Relaxed crystal structures

AlHfTe (P4/nmm), relaxed in r2SCAN:
{"group": "P4/nmm", "origin": 2, "cell": {"a": 3.863, "c": 8.806}, "sites": [["Al", "2a", 0.75, 0.25, 0], ["Hf", "2c", 0.25, 0.25, 0.2561], ["Te", "2c", 0.25, 0.25, 0.6279]]}

Hf2Al2C3Bi (R-3m), relaxed in r2SCAN:
{"group": "R-3m", "cell": {"a": 3.336, "c": 75.462}, "sites": [["Hf", "6c", 0, 0, 0.0722], ["Hf", "6c", 0, 0, 0.4396], ["Al", "6c", 0, 0, 0.3455], ["Al", "6c", 0, 0, 0.2912], ["C", "6c", 0, 0, 0.3168], ["C", "6c", 0, 0, 0.3876], ["C", "6c", 0, 0, 0.2427], ["Bi", "6c", 0, 0, 0.1393]]}

Hf2Al2PbC3 (R-3m), relaxed in r2SCAN:
{"group": "R-3m", "cell": {"a": 3.321, "c": 74.955}, "sites": [["Hf", "6c", 0, 0, 0.0728], ["Hf", "6c", 0, 0, 0.4406], ["Al", "6c", 0, 0, 0.3456], ["Al", "6c", 0, 0, 0.2909], ["C", "6c", 0, 0, 0.3166], ["C", "6c", 0, 0, 0.388], ["C", "6c", 0, 0, 0.2419], ["Pb", "6c", 0, 0, 0.1428]]}

NaHf2Al3C3Sb2 (P63/mmc), relaxed in r2SCAN:
{"group": "P6_3/mmc", "cell": {"a": 3.392, "c": 35.335}, "sites": [["Na", "2a", 0, 0, 0], ["Sb", "4f", "1/3", "2/3", 0.0716], ["Hf", "4e", 0, 0, 0.1347], ["C", "4f", "1/3", "2/3", 0.6746], ["Al", "4f", "1/3", "2/3", 0.1936], ["C", "2c", "1/3", "2/3", 0.25], ["Al", "2d", "1/3", "2/3", 0.75]]}

NaHf4Al3C5Sb2 (P63/mmc), relaxed in r2SCAN:
{"group": "P6_3/mmc", "cell": {"a": 3.353, "c": 46.124}, "sites": [["Na", "2a", 0, 0, 0], ["Sb", "4f", "1/3", "2/3", 0.0547], ["Hf", "4e", 0, 0, 0.1047], ["C", "4f", "1/3", "2/3", 0.6305], ["Hf", "4f", "1/3", "2/3", 0.1587], ["C", "4e", 0, 0, 0.1916], ["Al", "4f", "1/3", "2/3", 0.7065], ["C", "2d", "1/3", "2/3", 0.75], ["Al", "2b", 0, 0, 0.25]]}

Na2Hf2Al6C7 (P-3m1), relaxed in r2SCAN:
{"group": "P-3m1", "cell": {"a": 3.354, "c": 23.478}, "sites": [["C", "1a", 0, 0, 0], ["Hf", "2d", "1/3", "2/3", 0.0565], ["C", "2d", "1/3", "2/3", 0.8852], ["Al", "2c", 0, 0, 0.1533], ["C", "2c", 0, 0, 0.2358], ["Al", "2d", "1/3", "2/3", 0.7502], ["Al", "2c", 0, 0, 0.3271], ["C", "2d", "1/3", "2/3", 0.6556], ["Na", "2d", "1/3", "2/3", 0.4188]]}

Ca2Hf2Al6C7 (P-3m1), relaxed in r2SCAN:
{"group": "P-3m1", "cell": {"a": 3.369, "c": 23.16}, "sites": [["C", "1a", 0, 0, 0], ["Hf", "2d", "1/3", "2/3", 0.056], ["C", "2d", "1/3", "2/3", 0.8816], ["Al", "2c", 0, 0, 0.1527], ["C", "2c", 0, 0, 0.2379], ["Al", "2d", "1/3", "2/3", 0.7546], ["Al", "2c", 0, 0, 0.3262], ["C", "2d", "1/3", "2/3", 0.6477], ["Ca", "2d", "1/3", "2/3", 0.4227]]}

NaHf4Zr2Al6C9Bi2 (P-3m1), relaxed in r2SCAN:
{"group": "P-3m1", "cell": {"a": 3.357, "c": 34.647}, "sites": [["C", "1a", 0, 0, 0], ["Hf", "2d", "1/3", "2/3", 0.0367], ["C", "2d", "1/3", "2/3", 0.9194], ["Al", "2c", 0, 0, 0.1008], ["C", "2c", 0, 0, 0.1585], ["Al", "2d", "1/3", "2/3", 0.8409], ["Al", "2c", 0, 0, 0.2164], ["C", "2d", "1/3", "2/3", 0.7641], ["Hf", "2d", "1/3", "2/3", 0.2801], ["C", "2c", 0, 0, 0.3169], ["Zr", "2d", "1/3", "2/3", 0.6475], ["Bi", "2d", "1/3", "2/3", 0.4245], ["Na", "1b", 0, 0, 0.5]]}

NaCa2Hf5Al6C10 (P-3m1), relaxed in r2SCAN:
{"group": "P-3m1", "cell": {"a": 3.347, "c": 34.469}, "sites": [["Hf", "1a", 0, 0, 0], ["C", "2d", "1/3", "2/3", 0.0387], ["Hf", "2d", "1/3", "2/3", 0.924], ["C", "2c", 0, 0, 0.1164], ["Hf", "2d", "1/3", "2/3", 0.1523], ["C", "2d", "1/3", "2/3", 0.8046], ["Al", "2c", 0, 0, 0.2179], ["C", "2c", 0, 0, 0.2755], ["Al", "2d", "1/3", "2/3", 0.7206], ["Al", "2c", 0, 0, 0.3348], ["C", "2d", "1/3", "2/3", 0.6468], ["Ca", "2d", "1/3", "2/3", 0.3996], ["Na", "1b", 0, 0, 0.5]]}

NaHf2Al7Si (P4/nmm), relaxed in r2SCAN:
{"group": "P4/nmm", "origin": 2, "cell": {"a": 4.017, "c": 24.36}, "sites": [["Al", "2a", 0.75, 0.25, 0], ["Hf", "2c", 0.25, 0.25, 0.0914], ["Al", "2c", 0.25, 0.25, 0.9128], ["Al", "4f", 0.75, 0.25, 0.1737], ["Hf", "2c", 0.25, 0.25, 0.2555], ["Al", "2c", 0.25, 0.25, 0.7385], ["Al", "4f", 0.75, 0.25, 0.3449], ["Si", "2c", 0.25, 0.25, 0.4099], ["Na", "2c", 0.25, 0.25, 0.5441]]}

NaHf2TaAl10Si (P4/nmm), relaxed in r2SCAN:
{"group": "P4/nmm", "origin": 2, "cell": {"a": 3.943, "c": 33.056}, "sites": [["Al", "2a", 0.75, 0.25, 0], ["Ta", "2c", 0.25, 0.25, 0.0636], ["Al", "2c", 0.25, 0.25, 0.936], ["Al", "4f", 0.75, 0.25, 0.1272], ["Hf", "2c", 0.25, 0.25, 0.8053], ["Al", "2c", 0.25, 0.25, 0.1922], ["Al", "4f", 0.75, 0.25, 0.2567], ["Hf", "2c", 0.25, 0.25, 0.6806], ["Al", "2c", 0.25, 0.25, 0.3191], ["Al", "4f", 0.75, 0.25, 0.3857], ["Si", "2c", 0.25, 0.25, 0.4348], ["Na", "2c", 0.25, 0.25, 0.5313]]}

NaHf2Ta2Al13Si (P4/nmm), relaxed in PBEsol:
{"group": "P4/nmm", "origin": 2, "cell": {"a": 3.909, "c": 41.542}, "sites": [["Al", "2a", 0.75, 0.25, 0], ["Ta", "2c", 0.25, 0.25, 0.9493], ["Al", "2c", 0.25, 0.25, 0.0507], ["Al", "4f", 0.75, 0.25, 0.1015], ["Ta", "2c", 0.25, 0.25, 0.1523], ["Al", "2c", 0.25, 0.25, 0.8475], ["Al", "4f", 0.75, 0.25, 0.2029], ["Hf", "2c", 0.25, 0.25, 0.7434], ["Al", "2c", 0.25, 0.25, 0.2548], ["Al", "4f", 0.75, 0.25, 0.3061], ["Hf", "2c", 0.25, 0.25, 0.6438], ["Al", "2c", 0.25, 0.25, 0.3559], ["Al", "4f", 0.75, 0.25, 0.4088], ["Si", "2c", 0.25, 0.25, 0.4482], ["Na", "2c", 0.25, 0.25, 0.5246]]}

NaHf2Ta2Al13Si (P4/nmm), relaxed in r2SCAN:
{"group": "P4/nmm", "origin": 2, "cell": {"a": 3.917, "c": 41.58}, "sites": [["Al", "2a", 0.75, 0.25, 0], ["Ta", "2c", 0.25, 0.25, 0.9493], ["Al", "2c", 0.25, 0.25, 0.0507], ["Al", "4f", 0.75, 0.25, 0.1014], ["Ta", "2c", 0.25, 0.25, 0.1522], ["Al", "2c", 0.25, 0.25, 0.8476], ["Al", "4f", 0.75, 0.25, 0.2028], ["Hf", "2c", 0.25, 0.25, 0.7435], ["Al", "2c", 0.25, 0.25, 0.2547], ["Al", "4f", 0.75, 0.25, 0.3061], ["Hf", "2c", 0.25, 0.25, 0.6439], ["Al", "2c", 0.25, 0.25, 0.3557], ["Al", "4f", 0.75, 0.25, 0.4089], ["Si", "2c", 0.25, 0.25, 0.448], ["Na", "2c", 0.25, 0.25, 0.5248]]}

NaHf2Ta2Al13Si (P4/nmm), relaxed in r2SCAN:
{"group": "P4/nmm", "origin": 2, "cell": {"a": 3.89, "c": 42.279}, "sites": [["Al", "2a", 0.75, 0.25, 0], ["Ta", "2c", 0.25, 0.25, 0.95], ["Al", "2c", 0.25, 0.25, 0.0502], ["Al", "4f", 0.75, 0.25, 0.1002], ["Ta", "2c", 0.25, 0.25, 0.1501], ["Al", "2c", 0.25, 0.25, 0.8488], ["Al", "4f", 0.75, 0.25, 0.2005], ["Hf", "2c", 0.25, 0.25, 0.7473], ["Al", "2c", 0.25, 0.25, 0.2538], ["Al", "4f", 0.75, 0.25, 0.305], ["Hf", "2c", 0.25, 0.25, 0.358], ["Al", "2c", 0.25, 0.25, 0.6455], ["Al", "4f", 0.75, 0.25, 0.4095], ["Si", "2c", 0.25, 0.25, 0.5516], ["Na", "2c", 0.25, 0.25, 0.4756]]}
